Relaxed structures from a DFT study of interstitial H in amorphous In-Ga-Zn oxide (In:Ga:Zn = 1:1:2)

They can include metastable forms and reference structures, such as a clean host or a free molecule. Learned potentials proposed many of the starting structures, and made any amorphous part.

A periodic cell (Ga18HIn18O90Zn36, charge +1), relaxed in HSE06:
163
Lattice="12.7268 0 0 0 12.7268 0 0 0 12.7268" pbc="T T T"
O 2.5 8.751 0.019
O 5.304 10.038 0.039
O 8.792 2.357 0.058
O 2.662 3.35 0.195
Zn 10.563 9.649 0.438
In 4.548 2.447 0.514
O 4.499 0.309 0.577
Zn 0.807 0.431 0.847
Ga 10.508 2.383 0.8
Ga 2.133 5.007 0.805
O 3.507 6.245 0.777
Zn 7.785 0.91 0.891
In 5.679 5.813 0.925
O 11.308 0.573 0.989
O 11.082 4.233 1.013
O 7.895 4.976 1.013
Ga 9.67 5.544 1.046
O 12.181 8.558 1.02
H 1.628 2.587 1.172
O 1.201 11.35 1.192
Zn 8.047 10.843 1.262
O 0.975 2.089 1.743
Zn 2.636 7.885 1.671
O 6.418 1.964 1.777
In 5.317 9.614 2.13
O 10.761 10.569 2.217
O 8.763 12.444 2.201
Zn 7.176 3.676 2.423
O 1.435 4.742 2.446
O 5.79 7.627 2.367
O 6.236 11.408 2.438
O 9.399 6.534 2.543
Ga 10.614 12.403 2.468
O 3.879 2.37 2.591
In 5.019 0.495 2.652
O 8.162 9.327 2.706
O 3.355 9.722 2.718
Ga 2.166 11.153 2.687
O 10.622 2.382 2.758
In 12.399 3.699 2.837
O 5.648 4.894 2.813
Zn 7.734 7.44 2.878
Zn 12.648 8.704 2.907
O 1.616 7.693 3.313
O 2.953 12.661 3.323
Zn 2.127 1.778 3.458
Ga 9.802 9.665 3.511
Ga 10.557 6.574 3.934
O 11.02 8.348 3.932
O 0.914 10.375 3.908
O 12.001 5.448 3.957
In 4.418 3.63 4.126
O 8.169 3.708 4.06
Zn 1.615 5.837 4.056
O 11.532 12.618 4.057
Ga 9.453 2.45 4.154
In 5.115 6.669 4.214
In 7.466 11.774 4.162
O 0.637 2.663 4.466
O 8.374 0.941 4.598
O 3.535 5.444 4.559
O 5.68 0.392 4.655
In 2.518 9.115 4.744
O 7.121 6.891 4.786
O 9.174 10.683 4.91
Ga 12.499 11.37 5.02
O 4.426 8.383 5.168
Zn 3.735 0.081 5.276
Zn 12.096 1.451 5.285
O 3.243 2.058 5.326
O 6.532 10.276 5.327
Zn 6.805 1.875 5.44
Zn 7.917 5.104 5.401
O 9.774 5.885 5.406
Zn 7.44 8.641 5.566
O 10.42 2.426 5.745
O 5.819 3.509 5.652
O 3.458 10.947 5.683
Zn 11.931 5.321 5.944
O 1.199 5.205 5.975
O 11.749 10.053 6.048
O 0.595 12.667 6.033
Ga 4.92 9.956 6.112
Zn 9.3 0.785 6.297
In 1.804 3.244 6.306
O 1.587 8.292 6.375
In 9.863 10.337 6.935
O 11.665 7.207 7.037
O 8.727 8.577 6.988
Ga 12.663 8.751 6.96
Zn 2.087 6.54 7.062
Zn 9.605 6.728 7.091
O 7.92 1.846 7.194
Zn 4.919 2.933 7.245
O 10.302 12.28 7.192
Zn 9.508 3.386 7.442
O 8.291 4.946 7.398
O 0.432 2.195 7.519
O 11.363 4.645 7.661
Ga 0.751 0.399 7.769
O 3.843 6.498 7.805
O 3.19 3.569 7.887
O 5.215 9.602 7.87
O 5.323 1.194 8.075
Zn 4.944 7.85 8.629
O 0.157 9.528 8.603
Ga 7.115 1.07 8.653
Ga 11.748 6.245 8.697
O 2.266 0.013 8.822
Ga 3.902 5.003 8.801
Zn 10.523 0.293 8.873
O 5.648 4.284 8.9
Ga 7.247 5.265 8.897
O 0.923 6.575 8.895
O 6.771 7.042 8.876
O 10.252 2.282 8.954
In 12.086 3.23 9.039
O 7.403 12.028 9.027
O 9.942 6.987 9.112
In 8.346 8.394 9.085
Zn 5.952 10.758 9.148
O 9.756 10.024 9.229
O 12.438 12.531 9.208
In 4.088 0.544 9.538
In 1.574 8.511 9.708
Zn 11.499 9.638 10.031
O 7.307 2.029 10.21
O 3.609 8.26 10.168
Ga 1.236 12.057 10.227
O 11.566 5.114 10.25
O 7.111 9.575 10.278
O 0.882 3.504 10.374
O 8.175 4.762 10.443
Zn 1.288 5.473 10.446
Zn 5.753 3.162 10.495
O 3.274 5.212 10.527
O 9.741 0.097 10.65
O 4.741 11.595 10.59
Zn 9.222 2.091 10.726
Zn 9.758 5.803 10.692
O 1.876 10.465 10.773
In 8.468 11.187 10.75
O 4.169 2.062 10.901
Zn 2.596 3.13 10.981
O 12.67 8.301 11.033
Zn 3.954 6.85 11.536
Zn 3.683 9.765 11.515
In 11.529 0.171 11.645
O 0.878 0.427 11.636
O 11.208 2.353 11.723
O 11.617 10.755 11.76
Zn 12.188 4.063 11.886
Zn 6.804 8.758 11.998
Zn 7.679 3.917 12.129
O 5.842 7.132 12.104
Ga 5.486 11.873 12.301
O 5.701 3.962 12.368
O 0.752 5.568 12.379
O 10.217 6.584 12.394
Zn 12.127 7.044 12.44
O 7.289 12.158 12.38
In 0.715 9.809 12.531
O 8.713 9.775 12.479

A periodic cell (Ga18HIn18O90Zn36, charge -1), relaxed in r2SCAN:
163
Lattice="12.7268 0 0 0 12.7268 0 0 0 12.7268" pbc="T T T"
O 2.424 8.743 0.047
O 5.227 10.03 0.056
In 4.497 2.431 0.406
O 4.551 0.283 0.556
Zn 10.188 9.322 0.65
Ga 10.573 2.496 0.735
Zn 7.855 0.982 0.823
Ga 2.123 4.991 0.795
O 3.538 6.219 0.787
O 8.102 9.078 0.797
O 11.119 0.446 0.908
Zn 0.478 0.356 1.043
O 7.867 5.034 1.041
Ga 9.654 5.612 1.036
In 5.672 5.822 0.962
O 12.021 8.594 1.006
O 10.957 4.319 1.173
Zn 7.914 10.924 1.325
O 0.992 11.302 1.26
O 0.648 2.169 1.552
Zn 2.532 7.782 1.622
O 6.437 1.986 1.709
In 5.192 9.573 2.154
O 8.645 12.493 2.214
Zn 7.847 7.82 2.345
O 10.473 10.506 2.287
Zn 7.159 3.676 2.442
O 9.457 6.759 2.439
O 5.847 7.625 2.368
O 3.845 2.406 2.504
O 1.526 4.681 2.476
O 6.217 11.318 2.521
Ga 10.496 12.387 2.476
In 5.029 0.514 2.62
O 10.585 2.271 2.703
O 3.248 9.809 2.69
Ga 2.068 11.229 2.697
In 12.366 3.744 2.755
O 5.639 4.873 2.831
Zn 12.621 8.74 2.881
Zn 1.991 1.921 3.016
O 2.853 0.049 3.261
O 1.577 7.714 3.281
O 8.121 9.142 3.69
Ga 9.851 9.724 3.849
O 11.994 5.505 3.901
Ga 10.523 6.637 3.903
O 8.212 3.812 4.028
Zn 1.6 5.87 4.038
O 0.884 10.412 3.961
O 11.612 12.641 3.953
Ga 9.447 2.502 4.096
In 4.359 3.667 4.092
O 11.11 8.383 4.058
In 5.185 6.684 4.281
In 7.432 11.784 4.269
O 0.699 2.676 4.381
O 3.521 5.515 4.54
O 5.636 0.436 4.619
O 8.34 1.028 4.556
In 2.552 9.168 4.707
O 4.548 8.587 4.981
O 9.344 11.078 5.008
Ga 12.485 11.439 5.067
Zn 3.632 0.148 5.219
Zn 12.116 1.492 5.194
O 6.948 6.788 5.25
Zn 6.8 1.923 5.423
Zn 7.865 5.111 5.45
O 9.787 5.905 5.385
O 3.332 2.105 5.47
Zn 7.445 8.641 5.483
O 5.781 3.516 5.63
O 10.445 2.474 5.691
O 6.666 10.463 5.709
O 3.476 11.019 5.663
O 1.188 5.272 5.947
Zn 11.915 5.38 5.89
O 0.564 0.031 6.081
O 11.71 10.132 6.088
Zn 9.31 0.796 6.224
Ga 4.957 10.053 6.16
In 1.752 3.293 6.269
O 1.606 8.321 6.319
Ga 12.687 8.819 6.919
Zn 4.686 2.665 7.014
Zn 9.595 6.824 7.033
O 11.678 7.275 7.001
O 8.744 8.654 6.996
In 9.809 10.48 7.022
O 7.877 1.759 7.149
Zn 2.082 6.582 7.082
O 10.407 12.421 7.202
Zn 9.71 3.527 7.356
O 8.368 4.949 7.412
O 0.419 2.323 7.552
O 11.443 4.672 7.628
O 3.925 6.559 7.644
Ga 0.721 0.531 7.836
O 3.196 3.594 7.88
O 5.097 9.611 7.939
O 5.22 1.059 8.01
Ga 7.029 0.96 8.549
Ga 4.019 5.06 8.636
Ga 11.803 6.311 8.629
O 0.236 9.592 8.561
Zn 4.974 7.832 8.661
Zn 10.485 0.531 8.83
O 5.719 4.344 8.929
Ga 7.33 5.269 8.903
O 0.998 6.623 8.871
O 7.464 11.929 8.923
O 2.147 12.668 8.901
O 10.22 2.489 8.995
O 6.81 7.049 8.958
O 9.942 6.965 9.084
In 8.392 8.404 9.11
In 12.118 3.32 9.212
O 9.808 10.074 9.208
Zn 6.015 10.673 9.176
O 12.378 0.195 9.314
In 3.997 0.452 9.54
In 1.61 8.54 9.73
Zn 11.553 9.691 9.955
O 7.189 1.87 10.143
O 11.753 5.26 10.197
O 3.654 8.231 10.193
O 3.281 5.304 10.342
Zn 5.798 3.144 10.431
O 1.065 3.423 10.386
O 8.309 4.633 10.421
O 7.252 9.583 10.449
Ga 1.068 12.012 10.383
Zn 1.103 5.461 10.548
O 9.677 0.284 10.588
Zn 9.037 2.261 10.584
O 4.865 11.594 10.557
Zn 2.936 3.403 10.66
Zn 9.901 5.729 10.67
In 8.568 11.271 10.682
O 2.024 10.479 10.785
O 4.226 2.02 10.861
O 12.611 8.347 11.011
O 12.2 11.089 11.239
Zn 3.948 6.768 11.504
In 11.495 0.311 11.553
Zn 3.672 9.716 11.566
O 0.979 0.565 11.786
O 11.522 2.413 11.827
O 5.816 7.041 12.049
H 9.784 10.317 12.009
Zn 6.742 8.68 12.111
Zn 0.792 2.569 12.194
Zn 7.662 3.998 12.156
O 5.696 3.959 12.313
O 10.154 6.667 12.345
Ga 5.527 11.834 12.275
O 0.911 5.84 12.435
Zn 12.099 6.996 12.405
O 7.363 12.063 12.413
In 0.639 9.795 12.516
O 8.854 2.413 12.641
O 2.653 3.419 12.685

A periodic cell (Ga18HIn18O90Zn36, charge -1), relaxed in HSE06:
163
Lattice="12.7268 0 0 0 12.7268 0 0 0 12.7268" pbc="T T T"
O 5.224 10.044 0.047
O 2.419 8.782 0.079
In 4.498 2.439 0.408
O 4.571 0.302 0.555
Zn 10.193 9.329 0.657
Zn 7.852 0.983 0.826
Ga 10.567 2.493 0.752
Ga 2.119 4.984 0.786
O 3.534 6.209 0.78
O 8.103 9.079 0.79
O 11.127 0.432 0.925
Zn 0.474 0.357 1.048
O 7.873 5.04 1.037
Ga 9.66 5.608 1.04
In 5.662 5.823 0.964
O 12.031 8.612 1.006
O 10.954 4.311 1.19
Zn 7.909 10.931 1.308
O 1.011 11.308 1.267
O 0.651 2.169 1.566
Zn 2.537 7.763 1.613
O 6.44 1.99 1.715
In 5.189 9.589 2.127
O 8.65 12.49 2.206
Zn 7.844 7.825 2.337
O 10.462 10.502 2.293
Zn 7.166 3.693 2.439
O 9.452 6.75 2.44
O 5.83 7.647 2.371
O 3.859 2.419 2.504
O 1.507 4.694 2.462
O 6.222 11.314 2.515
Ga 10.49 12.374 2.481
In 5.042 0.528 2.611
O 10.581 2.276 2.71
O 3.274 9.826 2.719
Ga 2.084 11.229 2.701
In 12.368 3.745 2.758
O 5.646 4.886 2.819
Zn 12.627 8.733 2.885
Zn 2.001 1.932 3.021
O 2.867 0.055 3.245
O 1.588 7.723 3.278
O 8.13 9.125 3.691
Ga 9.847 9.718 3.849
O 11.979 5.497 3.9
Ga 10.519 6.636 3.899
O 8.198 3.779 4.046
Zn 1.619 5.871 4.028
O 11.108 8.381 4.046
O 0.899 10.424 3.968
O 11.598 12.624 3.961
Ga 9.44 2.48 4.102
In 4.376 3.675 4.081
In 5.18 6.703 4.277
In 7.423 11.769 4.269
O 0.691 2.684 4.381
O 3.541 5.514 4.507
O 5.636 0.426 4.598
O 8.341 1 4.552
In 2.551 9.174 4.711
O 4.517 8.562 5.025
O 9.326 11.056 5.015
Ga 12.49 11.435 5.071
Zn 3.642 0.14 5.195
Zn 12.114 1.485 5.176
O 6.93 6.783 5.247
Zn 6.808 1.911 5.414
Zn 7.874 5.122 5.444
O 9.777 5.92 5.38
O 3.313 2.107 5.452
Zn 7.449 8.636 5.481
O 5.763 3.485 5.616
O 10.438 2.451 5.692
O 6.642 10.449 5.682
O 3.472 11.015 5.671
O 1.208 5.268 5.939
Zn 11.937 5.398 5.884
O 0.543 0.03 6.093
O 11.714 10.129 6.09
Zn 9.301 0.787 6.229
Ga 4.945 10.043 6.165
In 1.754 3.292 6.26
O 1.596 8.323 6.308
Ga 12.689 8.817 6.922
Zn 4.663 2.646 6.996
Zn 9.601 6.824 7.035
O 11.685 7.272 6.997
O 8.746 8.657 6.999
In 9.819 10.466 7.018
O 7.867 1.744 7.144
Zn 2.08 6.593 7.085
O 10.364 12.4 7.225
Zn 9.715 3.528 7.36
O 8.369 4.947 7.416
O 0.448 2.325 7.559
O 11.452 4.673 7.613
O 3.917 6.555 7.66
Ga 0.736 0.532 7.839
O 3.197 3.601 7.86
O 5.106 9.616 7.942
O 5.216 1.064 8.025
Ga 7.024 0.966 8.552
Ga 4.021 5.05 8.631
Ga 11.805 6.31 8.622
Zn 4.971 7.836 8.647
O 0.234 9.575 8.565
Zn 10.511 0.528 8.838
O 5.722 4.363 8.944
Ga 7.334 5.276 8.907
O 0.99 6.635 8.876
O 7.449 11.942 8.943
O 2.154 12.684 8.915
O 10.246 2.487 8.999
O 6.821 7.056 8.96
O 9.951 6.976 9.081
In 8.397 8.405 9.102
In 12.133 3.33 9.181
O 9.803 10.066 9.205
Zn 6.008 10.679 9.191
O 12.392 0.171 9.305
In 3.996 0.464 9.544
In 1.598 8.543 9.742
Zn 11.555 9.704 9.961
O 7.205 1.892 10.13
O 11.752 5.249 10.173
O 3.632 8.229 10.2
O 3.279 5.292 10.334
Zn 5.797 3.144 10.428
O 1.048 3.415 10.389
O 8.308 4.654 10.427
O 7.264 9.58 10.441
Ga 1.061 12.018 10.386
Zn 1.091 5.454 10.545
O 9.69 0.27 10.592
Zn 9.055 2.243 10.59
O 4.856 11.614 10.558
Zn 2.92 3.403 10.673
Zn 9.91 5.738 10.665
In 8.565 11.272 10.667
O 2.009 10.484 10.782
O 4.223 2.027 10.854
O 12.623 8.362 11.024
O 12.196 11.093 11.254
Zn 3.961 6.751 11.485
In 11.485 0.3 11.578
Zn 3.655 9.715 11.569
O 0.961 0.56 11.788
O 11.511 2.39 11.857
H 9.773 10.342 12.003
O 5.811 7.045 12.069
Zn 6.747 8.682 12.102
Zn 0.776 2.558 12.195
Zn 7.666 4.005 12.156
O 5.698 3.953 12.322
Ga 5.525 11.844 12.268
O 0.918 5.846 12.43
O 10.174 6.649 12.351
Zn 12.112 7.013 12.414
O 7.357 12.067 12.4
In 0.642 9.813 12.523
O 8.857 2.414 12.648
O 2.652 3.41 12.692

A periodic cell (Ga18HIn18O90Zn36, charge -1), relaxed in r2SCAN:
163
Lattice="12.7268 0 0 0 12.7268 0 0 0 12.7268" pbc="T T T"
O 2.604 3.385 0
O 5.274 10.014 0.031
H 7.8 8.009 0.314
In 4.467 2.423 0.436
O 4.437 0.293 0.567
Zn 10.85 9.973 0.55
Ga 10.577 2.389 0.722
O 11.177 0.453 0.912
Zn 7.797 0.973 0.887
Ga 2.081 4.949 0.874
In 5.619 5.802 0.902
O 7.843 4.97 1.016
O 3.481 6.161 0.963
O 12.246 8.627 1.049
Zn 0.529 0.285 1.068
Ga 9.638 5.51 1.087
Zn 8.177 10.927 1.186
O 1.21 11.279 1.2
O 10.902 4.162 1.299
O 0.622 2.106 1.591
Zn 2.616 7.823 1.69
O 6.386 1.987 1.755
Zn 7.877 7.815 1.963
In 5.284 9.62 2.147
O 5.85 7.65 2.343
O 8.684 12.506 2.261
Zn 7.143 3.686 2.44
O 10.871 10.755 2.382
O 6.122 11.449 2.438
O 3.805 2.415 2.545
O 9.329 6.649 2.482
O 1.491 4.595 2.55
Ga 10.541 12.642 2.601
In 4.967 0.529 2.655
O 10.493 2.035 2.743
O 8.201 9.57 2.702
O 3.293 9.721 2.682
Ga 2.15 11.185 2.728
In 12.339 3.675 2.828
O 5.625 4.886 2.817
Zn 12.633 8.751 2.953
Zn 1.967 1.912 3.067
O 2.844 0.037 3.318
O 1.573 7.684 3.325
Ga 9.844 9.785 3.57
O 11.921 5.469 3.905
Ga 10.449 6.609 3.905
O 10.982 8.376 3.935
O 8.219 3.781 4.016
O 0.912 10.399 3.959
Ga 9.406 2.443 4.149
In 4.368 3.666 4.117
Zn 1.621 5.829 4.059
In 7.45 11.765 4.106
In 5.194 6.676 4.193
O 11.571 12.699 4.169
O 0.67 2.634 4.445
O 8.322 0.956 4.631
O 3.535 5.503 4.58
O 5.618 0.412 4.663
In 2.517 9.106 4.741
O 9.212 10.81 4.963
O 6.997 6.798 5.141
O 4.455 8.453 5.076
Ga 12.517 11.415 5.084
Zn 3.63 0.146 5.268
O 6.588 10.269 5.338
Zn 12.122 1.487 5.37
Zn 7.846 5.074 5.445
O 9.751 5.886 5.411
Zn 6.758 1.851 5.479
O 3.34 2.117 5.526
O 5.821 3.516 5.638
Zn 7.378 8.564 5.628
O 3.47 10.987 5.644
O 10.409 2.459 5.737
Zn 11.858 5.33 5.888
O 1.149 5.228 5.951
O 11.732 10.071 6.05
Ga 4.942 9.997 6.076
O 0.671 12.666 6.126
Zn 9.311 0.762 6.278
In 1.739 3.262 6.327
O 1.592 8.311 6.399
O 11.635 7.233 6.998
O 8.72 8.608 7.033
Ga 12.649 8.77 6.952
In 9.848 10.38 6.977
Zn 4.696 2.774 7.061
Zn 2.072 6.531 7.064
Zn 9.545 6.744 7.089
O 7.927 1.807 7.185
O 10.414 12.334 7.183
Zn 9.617 3.448 7.408
O 8.324 4.932 7.428
O 0.354 2.222 7.559
O 11.393 4.615 7.632
O 3.893 6.546 7.678
O 5.246 9.597 7.838
Ga 0.743 0.442 7.861
O 3.16 3.613 7.938
O 5.279 1.125 7.99
Ga 7.072 1.002 8.579
Ga 11.775 6.255 8.621
Zn 4.979 7.841 8.62
O 0.146 9.558 8.597
Ga 3.95 5.094 8.733
Zn 10.515 0.393 8.844
O 2.247 0.039 8.911
Ga 7.288 5.271 8.924
O 0.959 6.56 8.851
O 6.806 7.054 8.932
O 10.226 2.365 9.003
O 5.662 4.358 8.951
O 7.426 11.96 8.964
O 9.937 6.936 9.119
In 12.079 3.28 9.228
In 8.398 8.394 9.165
O 9.798 10.047 9.248
Zn 5.992 10.681 9.171
O 12.434 12.628 9.341
In 4.118 0.509 9.543
In 1.579 8.482 9.639
O 3.616 8.31 10.066
Zn 11.533 9.654 10.073
O 7.207 1.916 10.165
O 11.734 5.2 10.189
O 1.036 3.357 10.398
O 8.268 4.664 10.432
O 3.174 5.35 10.415
O 7.138 9.551 10.408
Ga 1.253 12.105 10.368
Zn 5.795 3.177 10.462
O 9.707 0.185 10.586
Zn 9.083 2.131 10.638
Zn 1.026 5.426 10.592
O 4.795 11.566 10.589
Zn 2.903 3.429 10.716
Zn 9.896 5.692 10.705
O 1.961 10.493 10.79
In 8.491 11.232 10.759
O 4.218 2.056 10.875
O 12.697 8.287 11.04
Zn 3.76 9.77 11.416
In 11.51 0.179 11.574
Zn 3.643 6.921 11.621
O 11.902 10.842 11.673
O 0.953 0.513 11.791
O 11.498 2.331 11.781
O 5.55 6.982 11.962
Zn 6.61 8.549 11.996
Zn 7.67 3.935 12.14
Zn 0.741 2.549 12.219
O 5.685 3.928 12.341
Ga 5.483 11.854 12.343
O 10.245 6.49 12.408
O 7.272 12.194 12.404
O 0.88 5.786 12.493
Zn 12.11 7.019 12.496
In 0.864 9.714 12.505
O 9.179 10.207 12.454
O 8.851 2.353 12.657
O 2.638 8.576 12.664

A periodic cell (Ga18HIn18O90Zn36, charge -1), relaxed in HSE06:
163
Lattice="12.7268 0 0 0 12.7268 0 0 0 12.7268" pbc="T T T"
O 2.604 3.38 0.007
O 5.272 10.02 0.03
H 7.813 8.006 0.308
In 4.466 2.427 0.44
Zn 10.865 9.991 0.543
O 4.46 0.309 0.564
Ga 10.566 2.376 0.748
O 11.182 0.437 0.924
Zn 7.788 0.965 0.892
Ga 2.084 4.95 0.863
In 5.609 5.793 0.899
O 7.853 4.97 1.016
O 3.48 6.16 0.952
O 12.262 8.644 1.043
Zn 0.523 0.285 1.064
Ga 9.645 5.502 1.096
Zn 8.194 10.918 1.175
O 1.222 11.283 1.203
O 10.89 4.143 1.339
O 0.62 2.108 1.604
Zn 2.624 7.824 1.683
O 6.387 1.987 1.765
Zn 7.869 7.806 1.972
In 5.277 9.63 2.132
O 5.837 7.669 2.344
O 8.675 12.49 2.264
Zn 7.148 3.697 2.44
O 10.858 10.755 2.378
O 6.107 11.447 2.448
O 3.816 2.424 2.547
O 1.487 4.616 2.538
O 9.331 6.644 2.484
In 4.977 0.538 2.649
Ga 10.527 12.636 2.606
O 10.46 2.003 2.744
O 8.204 9.565 2.688
O 3.303 9.729 2.686
Ga 2.157 11.185 2.728
In 12.358 3.692 2.824
O 5.63 4.899 2.805
Zn 12.638 8.752 2.951
Zn 1.974 1.917 3.071
O 2.852 0.038 3.301
O 1.584 7.696 3.321
Ga 9.838 9.782 3.56
O 11.914 5.468 3.905
Ga 10.453 6.612 3.901
O 10.982 8.378 3.918
O 8.204 3.754 4.036
O 0.922 10.41 3.964
In 4.381 3.673 4.107
Zn 1.648 5.839 4.051
In 7.441 11.746 4.101
Ga 9.389 2.416 4.154
In 5.196 6.693 4.186
O 11.561 12.678 4.171
O 0.655 2.647 4.44
O 8.311 0.926 4.634
O 3.56 5.506 4.553
O 5.607 0.405 4.65
In 2.518 9.111 4.738
O 9.192 10.774 4.963
O 6.988 6.805 5.13
O 4.44 8.446 5.085
Ga 12.52 11.412 5.089
Zn 3.635 0.137 5.245
Zn 12.115 1.48 5.342
O 6.571 10.264 5.328
Zn 7.867 5.094 5.435
O 9.751 5.909 5.407
Zn 6.754 1.834 5.477
O 3.311 2.117 5.511
O 5.792 3.481 5.628
Zn 7.383 8.57 5.636
O 3.463 10.979 5.645
O 10.397 2.436 5.734
O 1.172 5.23 5.944
Zn 11.882 5.355 5.885
Ga 4.933 9.992 6.075
O 11.738 10.072 6.06
O 0.644 12.673 6.136
Zn 9.294 0.757 6.288
In 1.739 3.269 6.317
O 1.585 8.31 6.378
Zn 4.665 2.743 7.045
O 11.644 7.237 7.001
O 8.723 8.609 7.04
Ga 12.659 8.772 6.957
In 9.852 10.366 6.967
Zn 2.073 6.545 7.072
Zn 9.552 6.743 7.096
O 7.909 1.792 7.189
O 10.364 12.312 7.2
Zn 9.621 3.447 7.411
O 8.327 4.933 7.431
O 0.385 2.234 7.565
O 11.401 4.622 7.619
O 3.89 6.545 7.693
O 5.248 9.605 7.836
Ga 0.758 0.455 7.862
O 3.16 3.624 7.92
O 5.267 1.123 8.018
Ga 7.062 1.005 8.592
Ga 11.779 6.258 8.618
Zn 4.98 7.846 8.609
O 0.163 9.549 8.6
Ga 3.955 5.086 8.731
Zn 10.534 0.389 8.847
O 2.245 0.047 8.926
Ga 7.294 5.278 8.93
O 0.953 6.575 8.857
O 6.821 7.062 8.931
O 10.251 2.364 9.004
O 5.666 4.379 8.973
O 7.414 11.971 8.992
O 9.947 6.945 9.121
In 12.092 3.291 9.195
In 8.408 8.396 9.162
O 9.799 10.037 9.243
Zn 5.993 10.681 9.179
O 12.442 12.634 9.328
In 4.107 0.511 9.56
In 1.574 8.482 9.658
O 3.603 8.312 10.068
Zn 11.54 9.668 10.068
O 7.222 1.937 10.16
O 11.735 5.19 10.167
O 1.018 3.349 10.4
O 8.268 4.683 10.441
O 3.169 5.341 10.407
O 7.153 9.545 10.402
Ga 1.234 12.106 10.368
Zn 5.792 3.175 10.462
O 9.718 0.172 10.587
Zn 9.098 2.114 10.645
Zn 1.017 5.417 10.589
O 4.792 11.578 10.593
Zn 2.887 3.428 10.728
Zn 9.905 5.698 10.704
O 1.954 10.505 10.793
In 8.494 11.229 10.753
O 4.212 2.062 10.872
O 12.704 8.303 11.047
Zn 3.748 9.774 11.417
In 11.5 0.184 11.591
Zn 3.653 6.916 11.608
O 11.92 10.86 11.664
O 0.933 0.512 11.787
O 11.481 2.32 11.816
O 5.552 6.977 11.977
Zn 6.611 8.544 11.988
Zn 7.675 3.935 12.144
Zn 0.722 2.546 12.221
Ga 5.488 11.855 12.341
O 5.687 3.917 12.354
O 10.269 6.462 12.419
O 9.196 10.217 12.437
O 7.273 12.185 12.402
O 0.881 5.782 12.488
Zn 12.122 7.034 12.502
In 0.871 9.73 12.505
O 8.849 2.345 12.666
O 2.63 8.59 12.665
